Relaxed structures from a DFT study of CoHCl adsorbed on Co(0001)

They can include metastable forms and reference structures, such as a clean host or a free molecule. Learned potentials proposed many of the starting structures, and made any amorphous part.

A slab (ClCo65H, net moment 105.6 μB), relaxed in rev-vdW-DF2 with the first 32 atoms held:
67
Lattice="9.913 0 0 -4.9565 8.5849 0 0 0 22.5" pbc="T T F"
Co 0 1.431 6
Co 2.478 1.431 6
Co 4.957 1.431 6
Co 7.435 1.431 6
Co -1.239 3.577 6
Co 1.239 3.577 6
Co 3.717 3.577 6
Co 6.196 3.577 6
Co -2.478 5.723 6
Co 0 5.723 6
Co 2.478 5.723 6
Co 4.957 5.723 6
Co -3.717 7.87 6
Co -1.239 7.87 6
Co 1.239 7.87 6
Co 3.717 7.87 6
Co 1.239 0.715 8.001
Co 3.717 0.715 8.001
Co 6.196 0.715 8.001
Co 8.674 0.715 8.001
Co 0 2.862 8.001
Co 2.478 2.862 8.001
Co 4.957 2.862 8.001
Co 7.435 2.862 8.001
Co -1.239 5.008 8.001
Co 1.239 5.008 8.001
Co 3.717 5.008 8.001
Co 6.196 5.008 8.001
Co -2.478 7.154 8.001
Co 0 7.154 8.001
Co 2.478 7.154 8.001
Co 4.957 7.154 8.001
Co 2.48 1.425 10.035
Co 4.962 1.448 10.045
Co 7.451 1.421 10.043
Co -1.216 3.575 10.002
Co 1.253 3.57 10.04
Co 6.183 3.563 10.045
Co -2.47 5.715 10.032
Co 0.01 5.717 10.035
Co 2.491 5.715 10.04
Co 4.963 5.725 10.035
Co 1.252 7.85 10.002
Co -3.711 7.866 10.036
Co -1.228 7.867 10.032
Co -0.005 1.422 10.055
Co 3.741 3.564 10.067
Co 3.723 7.879 10.055
Co 6.153 0.638 11.946
Co 7.481 2.936 11.946
Co 1.235 0.71 11.976
Co 3.703 0.701 11.969
Co 0.012 2.869 11.98
Co 2.477 2.854 11.977
Co -1.228 5.021 11.969
Co 1.244 5.005 11.977
Co 3.723 5.013 11.977
Co 6.201 5.028 11.969
Co -0.006 7.138 11.969
Co 2.478 7.141 11.98
Co -2.474 7.152 11.974
Co 4.959 7.161 11.975
Co 8.674 0.716 12.092
Co 4.965 2.857 12.132
H 8.43 0.855 13.723
Co 7.022 1.668 13.73
Cl 5.236 2.704 14.47

A slab (ClCo65H, net moment 105.7 μB), relaxed in rev-vdW-DF2 with the first 32 atoms held:
67
Lattice="9.913 0 0 -4.9565 8.5849 0 0 0 22.5" pbc="T T F"
Co 0 1.431 6
Co 2.478 1.431 6
Co 4.957 1.431 6
Co 7.435 1.431 6
Co -1.239 3.577 6
Co 1.239 3.577 6
Co 3.717 3.577 6
Co 6.196 3.577 6
Co -2.478 5.723 6
Co 0 5.723 6
Co 2.478 5.723 6
Co 4.957 5.723 6
Co -3.717 7.87 6
Co -1.239 7.87 6
Co 1.239 7.87 6
Co 3.717 7.87 6
Co 1.239 0.715 8.001
Co 3.717 0.715 8.001
Co 6.196 0.715 8.001
Co 8.674 0.715 8.001
Co 0 2.862 8.001
Co 2.478 2.862 8.001
Co 4.957 2.862 8.001
Co 7.435 2.862 8.001
Co -1.239 5.008 8.001
Co 1.239 5.008 8.001
Co 3.717 5.008 8.001
Co 6.196 5.008 8.001
Co -2.478 7.154 8.001
Co 0 7.154 8.001
Co 2.478 7.154 8.001
Co 4.957 7.154 8.001
Co 0.011 1.425 10.029
Co 2.495 1.42 10.022
Co 7.441 1.424 10.031
Co -1.233 3.572 10.037
Co 1.247 3.582 10.037
Co 2.463 5.718 10.02
Co 4.993 5.72 10.005
Co -3.703 7.868 10.034
Co -1.225 7.859 10.034
Co 1.244 7.87 10.036
Co 3.726 7.859 10.028
Co 4.962 1.442 10.056
Co 3.73 3.559 10.051
Co 6.191 3.579 10.069
Co -2.47 5.71 10.054
Co 0.018 5.711 10.06
Co 3.732 5.125 11.901
Co 1.238 0.698 11.97
Co 3.719 0.695 11.974
Co 6.203 0.702 11.969
Co 8.681 0.706 11.97
Co -0.011 2.848 11.975
Co 2.417 2.803 11.992
Co 7.458 2.843 11.963
Co -1.214 4.999 11.982
Co 6.208 5.016 12.049
Co -2.468 7.149 11.975
Co 0.013 7.14 11.981
Co 2.473 7.17 11.977
Co 4.966 7.178 11.965
Co 4.967 2.84 12.085
Co 1.27 4.98 12.092
H 1.72 3.787 13.373
Co 3.351 3.95 13.713
Cl 5.511 3.827 14.219

A slab (ClCo65H, net moment 105.8 μB), relaxed in rev-vdW-DF2 with the first 32 atoms held:
67
Lattice="9.913 0 0 -4.9565 8.5849 0 0 0 22.5" pbc="T T F"
Co 0 1.431 6
Co 2.478 1.431 6
Co 4.957 1.431 6
Co 7.435 1.431 6
Co -1.239 3.577 6
Co 1.239 3.577 6
Co 3.717 3.577 6
Co 6.196 3.577 6
Co -2.478 5.723 6
Co 0 5.723 6
Co 2.478 5.723 6
Co 4.957 5.723 6
Co -3.717 7.87 6
Co -1.239 7.87 6
Co 1.239 7.87 6
Co 3.717 7.87 6
Co 1.239 0.715 8.001
Co 3.717 0.715 8.001
Co 6.196 0.715 8.001
Co 8.674 0.715 8.001
Co 0 2.862 8.001
Co 2.478 2.862 8.001
Co 4.957 2.862 8.001
Co 7.435 2.862 8.001
Co -1.239 5.008 8.001
Co 1.239 5.008 8.001
Co 3.717 5.008 8.001
Co 6.196 5.008 8.001
Co -2.478 7.154 8.001
Co 0 7.154 8.001
Co 2.478 7.154 8.001
Co 4.957 7.154 8.001
Co -0.004 1.44 10.003
Co 2.485 1.438 10.045
Co 4.975 1.44 10.002
Co 7.442 1.432 10.036
Co -1.232 3.583 10.04
Co 6.203 3.583 10.039
Co 0.011 5.717 10.037
Co 2.485 5.719 10.038
Co 4.958 5.718 10.037
Co -3.693 7.855 10.048
Co -1.249 7.855 10.046
Co 1.244 7.87 10.032
Co 3.728 7.871 10.033
Co 1.256 3.566 10.055
Co 3.713 3.565 10.055
Co -2.471 5.74 10.066
Co 1.155 0.711 11.949
Co 3.809 0.711 11.947
Co 6.218 0.712 11.97
Co 8.661 0.712 11.971
Co -0.008 2.862 11.981
Co 4.973 2.861 11.981
Co 7.439 2.863 11.976
Co -1.226 5.006 11.98
Co 1.249 5.001 11.978
Co 3.714 5 11.976
Co 6.192 5.007 11.978
Co 0.027 7.145 11.971
Co 4.938 7.144 11.971
Co 2.483 7.152 11.974
Co 2.479 2.856 12.091
Co -2.474 7.159 12.132
Co 2.485 0.959 13.733
H 2.486 2.585 13.723
Cl -2.485 7.48 14.474

A slab (ClCo65H, net moment 105.7 μB), relaxed in rev-vdW-DF2 with the first 32 atoms held:
67
Lattice="9.913 0 0 -4.9565 8.5849 0 0 0 22.5" pbc="T T F"
Co 0 1.431 6
Co 2.478 1.431 6
Co 4.957 1.431 6
Co 7.435 1.431 6
Co -1.239 3.577 6
Co 1.239 3.577 6
Co 3.717 3.577 6
Co 6.196 3.577 6
Co -2.478 5.723 6
Co 0 5.723 6
Co 2.478 5.723 6
Co 4.957 5.723 6
Co -3.717 7.87 6
Co -1.239 7.87 6
Co 1.239 7.87 6
Co 3.717 7.87 6
Co 1.239 0.715 8.001
Co 3.717 0.715 8.001
Co 6.196 0.715 8.001
Co 8.674 0.715 8.001
Co 0 2.862 8.001
Co 2.478 2.862 8.001
Co 4.957 2.862 8.001
Co 7.435 2.862 8.001
Co -1.239 5.008 8.001
Co 1.239 5.008 8.001
Co 3.717 5.008 8.001
Co 6.196 5.008 8.001
Co -2.478 7.154 8.001
Co 0 7.154 8.001
Co 2.478 7.154 8.001
Co 4.957 7.154 8.001
Co 0.016 1.416 10.012
Co 4.964 1.425 10.034
Co 7.445 1.428 10.031
Co -1.234 3.586 10.032
Co 6.199 3.572 10.037
Co -0.007 5.716 10.033
Co 2.502 5.721 10.002
Co 4.973 5.715 10.04
Co -3.701 7.861 10.035
Co -1.232 7.87 10.037
Co 1.249 7.863 10.031
Co 3.729 7.866 10.034
Co 2.484 1.448 10.064
Co 1.256 3.561 10.06
Co 3.708 3.568 10.065
Co -2.459 5.713 10.056
Co 1.267 5.105 11.944
Co 1.238 0.696 11.97
Co 3.726 0.703 11.97
Co 6.202 0.711 11.973
Co 8.666 0.692 11.968
Co -0.075 2.79 11.967
Co 4.972 2.857 11.966
Co 7.421 2.856 11.981
Co 3.738 5.028 11.978
Co 6.214 5.005 11.981
Co -2.462 7.14 11.979
Co -0.001 7.165 11.979
Co 2.487 7.17 11.969
Co 4.97 7.153 11.975
Co 2.498 2.855 12.127
Co -1.208 4.989 12.09
H -0.901 3.797 13.336
Co 0.736 3.896 13.729
Cl 2.685 3.257 14.457

A slab (ClCo65H, net moment 105.7 μB), relaxed in rev-vdW-DF2 with the first 32 atoms held:
67
Lattice="9.913 0 0 -4.9565 8.5849 0 0 0 22.5" pbc="T T F"
Co 0 1.431 6
Co 2.478 1.431 6
Co 4.957 1.431 6
Co 7.435 1.431 6
Co -1.239 3.577 6
Co 1.239 3.577 6
Co 3.717 3.577 6
Co 6.196 3.577 6
Co -2.478 5.723 6
Co 0 5.723 6
Co 2.478 5.723 6
Co 4.957 5.723 6
Co -3.717 7.87 6
Co -1.239 7.87 6
Co 1.239 7.87 6
Co 3.717 7.87 6
Co 1.239 0.715 8.001
Co 3.717 0.715 8.001
Co 6.196 0.715 8.001
Co 8.674 0.715 8.001
Co 0 2.862 8.001
Co 2.478 2.862 8.001
Co 4.957 2.862 8.001
Co 7.435 2.862 8.001
Co -1.239 5.008 8.001
Co 1.239 5.008 8.001
Co 3.717 5.008 8.001
Co 6.196 5.008 8.001
Co -2.478 7.154 8.001
Co 0 7.154 8.001
Co 2.478 7.154 8.001
Co 4.957 7.154 8.001
Co 0.001 1.435 10.033
Co 4.973 1.439 10.049
Co 7.442 1.437 10.024
Co 2.47 1.454 10.007
Co -1.232 3.585 10.035
Co -2.475 5.717 10.036
Co 2.486 5.721 10.037
Co 4.964 5.72 10.031
Co -1.221 7.848 10.017
Co -3.706 7.871 10.026
Co 1.238 7.862 10.037
Co 3.725 7.871 10.028
Co 1.253 3.58 10.056
Co 3.723 3.56 10.068
Co 6.192 3.564 10.056
Co 0.009 5.733 10.06
Co 3.616 0.661 11.902
Co 1.216 0.707 11.963
Co 6.277 0.685 11.997
Co 8.693 0.717 11.969
Co 0.001 2.869 11.976
Co 7.456 2.865 11.977
Co -1.231 5.022 11.982
Co 1.237 5.028 11.983
Co 3.724 5.03 11.963
Co 6.207 5.014 11.969
Co -2.487 7.138 11.975
Co 2.501 7.147 11.972
Co 4.965 7.157 11.969
Co 2.467 2.861 12.056
Co 4.976 2.878 12.079
Co 0.012 7.188 12.086
H 0.801 8.213 13.376
Co 4.81 0.966 13.714
Cl 3.788 2.879 14.207
